Relaxed structures: Pm-3m ScRh3(110) on P-4m2 AlInP2(100) [zincblende (110)]

1 cell of ScRh3(110) on 1 of AlInP2(100), with [001] along [010]; the film is strained by +3.4% and +2.8% in the plane and −1.8% along its normal. The learned potential PET-MAD placed the film on the substrate, for up to three pairs of terminations. DFT then relaxed up to 6 Å on each side of the interface, with the rest of the substrate held and the rest of the film rigid, and the same atoms of each slab alone.

The interface (5 Al, 5 In, 10 P, 15 Rh and 5 Sc atoms), relaxed in r2SCAN+rVV10:
40
Lattice="3.9996 0 0 0 5.688 0 0 0 44.8" pbc="T T F"
P 1.995 3.938 6.67
In 3.994 5.266 7.253
P 0 1.528 8.809
Al 2.001 2.82 8.759
P 2.001 4.105 10.802
In 0.002 5.67 10.849
P 0 1.55 12.817
Al 2 2.844 12.817
In 0 0 14.817
P 2 4.138 14.817
P 0 1.55 16.816
Al 2 2.844 16.816
In 0 0 18.816
P 2 4.138 18.816
Al 1.997 2.792 20.744
P 3.997 1.533 20.878
P 1.993 4.232 22.56
In 3.993 0.035 22.954
Al 1.994 3.867 24.832
P 1.988 1.266 25.484
Rh 3.987 0.01 25.712
Rh 3.995 2.705 25.993
Sc 1.992 4.298 27.639
Rh 1.994 1.435 27.651
Rh 3.993 0.03 28.88
Rh 3.993 2.846 28.871
Sc 1.992 1.412 30.325
Rh 1.993 4.25 30.262
Rh 3.992 2.834 31.588
Rh 3.993 5.676 31.588
Rh 1.993 1.411 32.939
Sc 1.993 4.254 32.939
Rh 3.993 2.832 34.297
Rh 3.992 5.672 34.298
Sc 1.992 1.411 35.587
Rh 1.995 4.253 35.649
Rh 3.995 2.818 36.997
Rh 3.995 5.685 36.997
Rh 1.997 1.407 38.149
Sc 1.998 4.255 38.189

The strained slab of Pm-3m ScRh3(110) alone (15 Rh and 5 Sc atoms), relaxed in r2SCAN+rVV10:
20
Lattice="3.9996 0 0 0 5.688 0 0 0 25.6" pbc="T T F"
Rh 3.987 2.738 6.884
Rh 3.986 5.682 6.884
Rh 1.986 1.367 8.048
Sc 1.986 4.212 8.059
Rh 3.986 2.825 9.447
Rh 3.986 5.596 9.447
Sc 1.986 1.367 10.756
Rh 1.986 4.211 10.794
Rh 3.986 2.789 12.122
Rh 3.986 5.631 12.123
Rh 1.986 1.366 13.473
Sc 1.986 4.21 13.474
Rh 3.986 2.788 14.831
Rh 3.986 5.627 14.832
Sc 1.985 1.367 16.121
Rh 1.988 4.208 16.183
Rh 3.988 2.773 17.531
Rh 3.988 5.641 17.531
Rh 1.991 1.363 18.683
Sc 1.992 4.211 18.723

The interface (5 Al, 5 In, 10 P, 15 Rh and 5 Sc atoms), relaxed in r2SCAN+rVV10:
40
Lattice="3.9996 0 0 0 5.688 0 0 0 46.08" pbc="T T F"
P 3.997 1.447 7.065
Al 1.998 2.474 7.739
In 0.002 0.021 9.19
P 2 4.163 9.357
P 0.001 1.526 11.277
Al 2.001 2.829 11.334
In 0 0 13.306
P 2 4.138 13.306
P 0 1.55 15.305
Al 2 2.844 15.305
In 0 0 17.305
P 2 4.138 17.305
P 0 1.55 19.305
Al 2 2.844 19.305
P 1.996 4.152 21.294
In 3.996 5.682 21.305
P 3.994 1.538 23.298
Al 1.994 2.828 23.256
P 1.989 3.662 25.535
In 3.984 0.751 25.709
Rh 1.984 2.144 27.095
Rh 1.984 5.192 27.062
Rh 3.983 0.825 28.425
Sc 3.982 3.666 28.368
Rh 1.982 2.291 29.776
Rh 1.982 5.045 29.765
Sc 3.982 0.822 31.085
Rh 3.982 3.67 31.099
Rh 1.982 2.246 32.447
Rh 1.982 5.088 32.447
Rh 3.982 0.823 33.798
Sc 3.982 3.666 33.798
Rh 1.982 2.244 35.156
Rh 1.981 5.084 35.156
Sc 3.981 0.823 36.446
Rh 3.984 3.665 36.508
Rh 1.984 2.23 37.856
Rh 1.984 5.097 37.855
Rh 3.986 0.819 39.008
Sc 3.987 3.667 39.048

The interface (5 Al, 5 In, 10 P, 15 Rh and 5 Sc atoms), relaxed in r2SCAN+rVV10:
40
Lattice="3.9996 0 0 0 5.688 0 0 0 44.8" pbc="T T F"
P 1.995 3.938 6.55
In 3.994 5.266 7.133
Al 2.001 2.82 8.639
P 0 1.528 8.688
P 2.001 4.105 10.681
In 0.002 5.67 10.729
P 0 1.55 12.697
Al 2 2.844 12.697
In 0 0 14.696
P 2 4.138 14.696
P 0 1.55 16.696
Al 2 2.844 16.696
In 0 0 18.696
P 2 4.138 18.696
P 0.01 1.537 20.699
Al 2.009 2.846 20.69
P 2.003 4.109 22.755
In 0.003 0.108 22.853
Al 2.026 2.094 23.991
P 0.056 1.012 25.532
Rh 2.058 1.732 26.317
Sc 2.059 4.476 26.348
Rh 0.06 0.149 27.645
Rh 0.058 3.087 27.628
Rh 2.059 4.514 28.972
Sc 2.06 1.674 29.062
Rh 0.06 3.104 30.338
Rh 0.06 0.284 30.357
Rh 2.059 1.68 31.695
Sc 2.059 4.523 31.696
Rh 0.059 0.259 33.046
Rh 0.059 3.101 33.047
Sc 2.06 1.684 34.408
Rh 2.06 4.525 34.394
Rh 0.06 0.222 35.735
Rh 0.06 3.142 35.734
Rh 2.059 1.681 37.143
Sc 2.059 4.528 37.128
Rh 0.058 0.326 38.292
Rh 0.06 3.034 38.292

The strained slab of Pm-3m ScRh3(110) alone (15 Rh and 5 Sc atoms), relaxed in r2SCAN+rVV10:
20
Lattice="3.9996 0 0 0 5.688 0 0 0 25.6" pbc="T T F"
Rh 2.085 1.72 6.904
Sc 2.086 4.566 6.894
Rh 0.085 0.314 8.063
Rh 0.085 3.124 8.063
Rh 2.085 4.562 9.432
Sc 2.085 1.719 9.466
Rh 0.085 0.285 10.78
Rh 0.085 3.152 10.779
Rh 2.084 1.719 12.127
Sc 2.084 4.563 12.127
Rh 0.084 0.298 13.478
Rh 0.084 3.14 13.478
Sc 2.085 1.723 14.84
Rh 2.085 4.565 14.825
Rh 0.085 0.262 16.166
Rh 0.084 3.181 16.166
Rh 2.084 1.721 17.575
Sc 2.084 4.567 17.56
Rh 0.083 0.365 18.724
Rh 0.085 3.073 18.724
